Relaxed surfaces of NbHf2C3 (P63/mmc)

Miller indices refer to the conventional cell with roughly a = 3.2 Å, c = 16.2 Å. A slab's termination, or an adsorbate's site, needn't be the most stable one. Unless it was free, the lattice is the bulk crystal's, which may come from another functional.

A (10-10) slab with C2Hf2Nb2 beyond the crystal's formula (26 C, 18 Hf and 10 Nb atoms), relaxed in r2SCAN:
54
Lattice="3.2305 0 0 0 16.2867 0 0 0 29.921" pbc="T T F"
Hf 1.615 13.563 7.803
C 0 14.834 8.503
C 1.615 12.228 9.423
Nb 1.615 8.081 9.614
Nb 1.615 16.124 9.579
Hf 0 10.785 10.197
C 0 1.146 10.257
C 0 6.908 10.295
Hf 0 13.614 10.488
Hf 1.615 2.451 11.206
C 1.615 9.431 11.179
Hf 1.615 5.557 11.325
C 1.615 14.948 11.314
C 0 4.02 11.759
Nb 0 8.155 12.218
C 0 12.146 12.174
Nb 0 16.225 12.273
Hf 1.615 10.712 13.039
C 1.615 1.306 13.062
C 1.615 6.808 13.113
Hf 1.615 13.641 13.199
Hf 0 2.602 13.984
C 0 9.449 14.021
Hf 0 5.555 14.105
C 0 14.938 14.084
C 1.615 4.071 14.86
Nb 1.615 0 14.96
Nb 1.615 8.143 14.96
C 1.615 12.216 15.061
C 0 1.349 15.837
Hf 0 10.732 15.816
C 0 6.838 15.899
Hf 0 13.685 15.937
Hf 1.615 2.646 16.722
C 1.615 9.479 16.807
Hf 1.615 5.575 16.882
C 1.615 14.98 16.859
Nb 0 0.062 17.648
C 0 4.14 17.747
Nb 0 8.132 17.703
C 0 12.266 18.162
C 1.615 1.338 18.607
Hf 1.615 10.729 18.596
C 1.615 6.855 18.742
Hf 1.615 13.836 18.715
Hf 0 2.672 19.433
C 0 9.378 19.626
Hf 0 5.501 19.724
C 0 15.14 19.663
Nb 1.615 0.163 20.342
Nb 1.615 8.205 20.307
C 1.615 4.059 20.498
C 0 1.453 21.418
Hf 1.615 2.724 22.118

A (10-10) slab with Nb2 beyond the crystal's formula (54 C, 36 Hf and 20 Nb atoms), relaxed in r2SCAN:
110
Lattice="3.2305 0 0 0 32.5733 0 0 0 31.7861" pbc="T T F"
C 0 12.185 7.881
Hf 1.615 10.75 8.545
Hf 1.615 13.619 8.535
C 0 9.411 9.475
C 0 14.965 9.461
C 1.615 12.191 10.361
Nb 1.615 8.239 10.505
Nb 1.615 16.143 10.475
Nb 1.615 24.413 10.535
C 1.615 28.52 10.534
Nb 1.615 0.049 10.569
Hf 0 27.109 11.149
C 0 1.224 11.231
C 0 17.475 11.215
C 0 23.226 11.182
Hf 0 29.923 11.172
C 0 6.924 11.266
Hf 0 10.77 11.319
Hf 0 13.612 11.313
C 1.615 25.721 12.111
C 1.615 31.308 12.143
Hf 1.615 5.649 12.224
C 1.615 9.442 12.22
C 1.615 14.955 12.195
Hf 1.615 18.765 12.156
Hf 1.615 21.876 12.197
Hf 1.615 2.562 12.262
C 0 4.079 12.744
C 0 20.344 12.683
Nb 0 24.46 13.142
C 0 28.511 13.075
Nb 0 8.172 13.225
C 0 12.204 13.176
Nb 0 16.24 13.199
Nb 0 32.556 13.177
C 1.615 17.593 13.995
C 1.615 23.104 13.993
Hf 1.615 27.054 13.972
Hf 1.615 29.967 13.988
C 1.615 1.332 14.055
C 1.615 6.828 14.059
Hf 1.615 10.75 14.089
Hf 1.615 13.657 14.089
Hf 0 18.879 14.942
Hf 0 21.827 14.948
C 0 25.763 14.921
Hf 0 2.605 15.03
Hf 0 5.549 15.036
C 0 9.461 15.024
C 0 14.954 14.998
C 0 31.251 14.951
C 1.615 4.077 15.839
C 1.615 20.352 15.764
Nb 1.615 24.427 15.836
Nb 1.615 0 15.893
Nb 1.615 16.287 15.893
C 1.615 28.496 15.948
Nb 1.615 8.146 15.95
C 1.615 12.221 16.022
Hf 0 27.024 16.75
C 0 1.323 16.835
Hf 0 10.747 16.838
Hf 0 13.694 16.844
C 0 17.619 16.788
C 0 23.113 16.762
Hf 0 29.968 16.756
C 0 6.81 16.865
Hf 1.615 18.917 17.697
Hf 1.615 21.823 17.697
C 1.615 25.746 17.727
C 1.615 31.241 17.731
Hf 1.615 2.606 17.798
Hf 1.615 5.519 17.814
C 1.615 9.469 17.793
C 1.615 14.98 17.792
Nb 0 0.017 18.609
Nb 0 8.113 18.644
Nb 0 16.333 18.588
C 0 20.369 18.61
Nb 0 24.401 18.561
C 0 4.062 18.711
C 0 28.494 19.042
C 0 12.229 19.104
Hf 1.615 30.012 19.524
C 1.615 1.265 19.643
Hf 1.615 10.698 19.589
Hf 1.615 13.808 19.63
C 1.615 17.618 19.591
C 1.615 23.131 19.566
Hf 1.615 26.924 19.562
C 1.615 6.853 19.675
Hf 0 18.962 20.473
Hf 0 21.804 20.467
C 0 25.649 20.52
Hf 0 2.651 20.615
Hf 0 5.464 20.637
C 0 9.347 20.604
C 0 15.098 20.571
C 0 31.35 20.555
Nb 1.615 32.524 21.217
C 1.615 4.053 21.252
Nb 1.615 8.16 21.251
Nb 1.615 16.43 21.311
Nb 1.615 24.334 21.281
C 1.615 20.382 21.425
C 0 17.608 22.325
C 0 23.162 22.311
Hf 1.615 21.823 23.241
Hf 1.615 18.954 23.251
C 0 20.389 23.905

A (10-10) slab (24 C, 16 Hf and 8 Nb atoms), relaxed in r2SCAN with the first 24 atoms held:
48
Lattice="3.2305 0 0 0 16.2867 0 0 0 28.9884" pbc="T T F"
Hf 1.615 2.616 12.163
Hf 1.615 5.527 12.163
C 1.615 9.442 12.163
C 1.615 14.988 12.163
Nb 0 0 13.095
C 0 4.072 13.095
Nb 0 8.143 13.095
C 0 12.215 13.095
C 1.615 1.298 14.028
C 1.615 6.845 14.028
Hf 1.615 10.759 14.028
Hf 1.615 13.671 14.028
Hf 0 2.616 14.96
Hf 0 5.527 14.96
C 0 9.442 14.96
C 0 14.988 14.96
Nb 1.615 0 15.893
C 1.615 4.072 15.893
Nb 1.615 8.143 15.893
C 1.615 12.215 15.893
C 0 1.298 16.826
C 0 6.845 16.826
Hf 0 10.759 16.826
Hf 0 13.671 16.826
C 0 12.215 7.848
Hf 1.615 10.774 8.497
Hf 1.615 13.656 8.497
C 0 9.401 9.427
C 0 15.029 9.427
C 1.615 12.215 10.314
Nb 1.615 8.22 10.444
Nb 1.615 16.21 10.444
C 0 1.313 11.198
C 0 6.831 11.198
Hf 0 10.783 11.259
Hf 0 13.647 11.259
Hf 1.615 2.64 17.729
Hf 1.615 5.504 17.729
C 1.615 9.456 17.791
C 1.615 14.974 17.791
Nb 0 0.076 18.544
Nb 0 8.067 18.544
C 0 4.072 18.674
C 1.615 1.258 19.562
C 1.615 6.886 19.562
Hf 0 2.631 20.492
Hf 0 5.513 20.492
C 1.615 4.072 21.14

A (10-10) slab with C2Hf2Nb4 beyond the crystal's formula (50 C, 34 Hf and 20 Nb atoms), relaxed in r2SCAN:
104
Lattice="3.2305 0 0 0 32.5733 0 0 0 29.921" pbc="T T F"
Hf 1.615 13.583 7.79
C 0 14.852 8.493
C 1.615 12.246 9.405
Nb 1.615 0.014 9.639
Nb 1.615 8.112 9.577
Nb 1.615 16.136 9.574
C 1.615 28.477 9.645
Nb 1.615 24.359 9.673
Hf 0 10.804 10.17
C 0 1.194 10.29
C 0 6.936 10.252
C 0 17.442 10.256
C 0 23.188 10.335
Hf 0 27.068 10.273
Hf 0 29.886 10.262
Hf 0 13.628 10.478
C 1.615 9.45 11.152
Hf 1.615 18.737 11.209
C 1.615 25.685 11.241
C 1.615 31.282 11.221
Hf 1.615 2.536 11.308
Hf 1.615 5.604 11.28
C 1.615 14.957 11.308
Hf 1.615 21.835 11.364
C 0 4.073 11.768
C 0 20.3 11.773
Nb 0 8.17 12.188
C 0 12.157 12.158
C 0 28.488 12.178
Nb 0 32.535 12.246
Nb 0 16.229 12.272
Nb 0 24.44 12.274
Hf 1.615 10.719 13.011
C 1.615 1.32 13.112
C 1.615 6.822 13.08
C 1.615 17.594 13.065
Hf 1.615 27.034 13.089
Hf 1.615 29.951 13.075
Hf 1.615 13.646 13.191
C 1.615 23.089 13.152
C 0 9.45 13.99
Hf 0 18.889 13.988
C 0 31.243 14.029
Hf 0 2.598 14.082
Hf 0 5.546 14.057
C 0 14.94 14.08
Hf 0 21.839 14.142
C 0 25.753 14.055
C 1.615 4.075 14.871
Nb 1.615 8.138 14.931
C 1.615 20.353 14.876
Nb 1.615 0 14.96
C 1.615 12.22 15.045
Nb 1.615 16.287 14.96
Nb 1.615 24.435 14.99
C 1.615 28.498 15.05
Hf 0 10.734 15.779
C 0 17.633 15.841
Hf 0 29.975 15.839
C 0 1.331 15.892
C 0 6.82 15.866
Hf 0 13.684 15.933
C 0 23.123 15.931
Hf 0 27.027 15.864
Hf 1.615 18.927 16.73
Hf 1.615 2.622 16.846
Hf 1.615 5.54 16.832
C 1.615 9.484 16.769
C 1.615 25.751 16.841
C 1.615 31.254 16.809
C 1.615 14.979 16.856
Hf 1.615 21.855 16.91
Nb 0 8.133 17.647
Nb 0 16.344 17.649
Nb 0 0.039 17.675
C 0 4.085 17.743
Nb 0 24.403 17.733
C 0 20.416 17.763
C 0 12.273 18.147
C 0 28.5 18.152
Hf 1.615 10.738 18.557
C 1.615 17.616 18.613
Hf 1.615 26.969 18.641
Hf 1.615 30.037 18.613
C 1.615 1.291 18.7
C 1.615 6.888 18.68
Hf 1.615 13.836 18.711
C 1.615 23.124 18.769
Hf 0 18.945 19.443
Hf 0 5.505 19.648
C 0 9.386 19.586
C 0 31.379 19.631
Hf 0 2.687 19.659
C 0 15.132 19.665
C 0 25.637 19.669
Hf 0 21.769 19.751
Nb 1.615 8.214 20.248
C 1.615 4.096 20.276
Nb 1.615 16.437 20.347
Nb 1.615 24.462 20.344
Nb 1.615 32.559 20.282
C 1.615 20.327 20.516
C 0 17.722 21.428
Hf 1.615 18.99 22.131

A (10-10) slab with Hf2Nb4 beyond the crystal's formula (48 C, 34 Hf and 20 Nb atoms), relaxed in r2SCAN:
102
Lattice="3.2305 0 0 0 32.5733 0 0 0 29.921" pbc="T T F"
Hf 1.615 13.602 7.789
C 0 14.869 8.497
C 1.615 12.257 9.4
Nb 1.615 8.107 9.561
Nb 1.615 16.154 9.58
Nb 1.615 32.517 9.623
Nb 1.615 24.421 9.678
C 0 6.92 10.233
Hf 0 10.811 10.156
C 0 1.151 10.264
C 0 17.461 10.263
C 0 23.232 10.335
Hf 0 26.978 10.39
Hf 0 29.972 10.37
Hf 0 13.638 10.474
C 1.615 9.447 11.132
Hf 1.615 18.76 11.219
Hf 1.615 2.503 11.277
Hf 1.615 5.587 11.254
C 1.615 14.968 11.309
C 1.615 25.756 11.301
C 1.615 31.207 11.263
Hf 1.615 21.868 11.363
C 0 4.044 11.771
C 0 20.331 11.774
C 0 12.159 12.15
C 0 28.486 12.063
Nb 0 8.161 12.164
Nb 0 32.514 12.229
Nb 0 16.24 12.276
Nb 0 24.463 12.284
Hf 1.615 10.716 12.996
C 1.615 1.306 13.094
C 1.615 6.809 13.052
C 1.615 17.606 13.07
Hf 1.615 27.025 13.149
Hf 1.615 29.963 13.127
Hf 1.615 13.648 13.185
C 1.615 23.107 13.166
Hf 0 2.583 14.042
Hf 0 5.535 14.018
C 0 9.446 13.974
Hf 0 18.899 13.998
C 0 14.941 14.077
Hf 0 21.857 14.15
C 0 25.76 14.097
C 0 31.241 14.059
C 1.615 4.066 14.892
Nb 1.615 8.126 14.895
C 1.615 20.363 14.885
Nb 1.615 0 14.96
C 1.615 12.211 15.036
Nb 1.615 16.287 14.96
Nb 1.615 24.448 15.026
C 1.615 28.507 15.029
C 0 6.813 15.824
Hf 0 10.716 15.771
C 0 17.632 15.844
C 0 1.332 15.862
Hf 0 13.674 15.923
C 0 23.128 15.947
Hf 0 27.038 15.903
Hf 0 29.991 15.879
Hf 1.615 18.926 16.736
Hf 1.615 2.61 16.794
Hf 1.615 5.548 16.772
C 1.615 9.466 16.755
C 1.615 31.267 16.827
C 1.615 14.968 16.85
Hf 1.615 21.857 16.925
C 1.615 25.765 16.869
Nb 0 8.111 17.637
Nb 0 16.333 17.645
Nb 0 0.059 17.692
C 0 20.415 17.771
Nb 0 24.413 17.757
C 0 4.087 17.858
C 0 12.243 18.147
C 0 28.53 18.15
C 1.615 6.817 18.62
Hf 1.615 10.706 18.558
C 1.615 17.605 18.612
Hf 1.615 30.071 18.644
C 1.615 1.366 18.658
Hf 1.615 13.813 18.702
Hf 1.615 26.987 18.667
C 1.615 23.127 18.789
Hf 0 18.935 19.447
Hf 0 5.595 19.531
Hf 0 2.602 19.55
C 0 9.342 19.586
C 0 15.112 19.658
C 0 25.653 19.687
C 0 31.422 19.657
Hf 0 21.763 19.765
Nb 1.615 8.152 20.243
Nb 1.615 0.056 20.298
Nb 1.615 16.419 20.34
Nb 1.615 24.466 20.36
C 1.615 20.317 20.521
C 0 17.704 21.424
Hf 1.615 18.971 22.132

A (10-10) slab with CHf2Nb5 beyond the crystal's formula (46 C, 32 Hf and 20 Nb atoms), relaxed in r2SCAN:
98
Lattice="6.461 0 0 0 16.2867 0 0 0 26.1907" pbc="T T F"
C 0 12.215 7.718
Nb 0 0.011 7.763
Nb 0 8.132 7.763
Nb 3.23 8.152 7.762
Nb 3.23 16.278 7.762
C 1.619 1.19 8.422
C 4.842 1.19 8.422
C 1.619 6.953 8.422
C 4.842 6.953 8.422
Hf 1.541 10.768 8.448
Hf 4.92 10.768 8.448
Hf 1.541 13.662 8.448
Hf 4.92 13.662 8.448
Hf 0 2.535 9.439
Hf 3.23 2.532 9.435
Hf 0 5.608 9.439
Hf 3.23 5.612 9.435
C 0 9.472 9.38
C 3.23 9.457 9.361
C 0 14.958 9.38
C 3.23 14.973 9.361
C 1.614 4.072 9.93
C 4.847 4.072 9.93
C 1.633 12.215 10.221
C 4.828 12.215 10.221
Nb 1.619 8.18 10.37
Nb 4.842 8.18 10.37
Nb 1.619 16.25 10.37
Nb 4.842 16.25 10.37
C 0 1.323 11.242
C 3.23 1.319 11.245
C 0 6.82 11.242
C 3.23 6.824 11.245
Hf 3.23 10.756 11.204
Hf 3.23 13.674 11.204
Hf 0 10.741 11.252
Hf 0 13.689 11.252
Hf 1.62 2.595 12.206
Hf 4.841 2.595 12.206
Hf 1.62 5.549 12.206
Hf 4.841 5.549 12.206
C 1.62 9.472 12.174
C 4.841 9.472 12.174
C 1.62 14.958 12.174
C 4.841 14.958 12.174
C 3.23 4.072 13.028
Nb 0 0 13.095
Nb 3.23 0 13.095
C 0 4.072 13.056
Nb 0 8.143 13.095
Nb 3.23 8.143 13.095
C 0 12.215 13.135
C 3.23 12.215 13.162
C 1.62 1.329 14.017
C 4.841 1.329 14.017
C 1.62 6.814 14.017
C 4.841 6.814 14.017
Hf 1.62 10.738 13.985
Hf 4.841 10.738 13.985
Hf 1.62 13.692 13.985
Hf 4.841 13.692 13.985
Hf 0 2.598 14.939
Hf 0 5.545 14.939
C 0 9.467 14.948
C 3.23 9.463 14.946
C 0 14.963 14.948
C 3.23 14.967 14.946
Hf 3.23 2.612 14.987
Hf 3.23 5.531 14.987
Nb 1.619 0.037 15.821
Nb 4.842 0.037 15.821
Nb 1.619 8.106 15.821
Nb 4.842 8.106 15.821
C 1.633 4.072 15.969
C 4.828 4.072 15.969
C 1.614 12.215 16.261
C 4.847 12.215 16.261
C 0 1.329 16.811
C 3.23 1.313 16.83
C 0 6.814 16.811
C 3.23 6.83 16.83
Hf 0 10.678 16.752
Hf 3.23 10.675 16.755
Hf 0 13.752 16.752
Hf 3.23 13.755 16.755
Hf 1.541 2.624 17.742
Hf 4.92 2.624 17.742
Hf 1.541 5.519 17.742
Hf 4.92 5.519 17.742
C 1.619 9.333 17.769
C 4.842 9.333 17.769
C 1.619 15.097 17.769
C 4.842 15.097 17.769
Nb 3.23 0.009 18.428
Nb 3.23 8.135 18.428
Nb 0 8.154 18.428
Nb 0 16.275 18.428
C 0 4.072 18.473
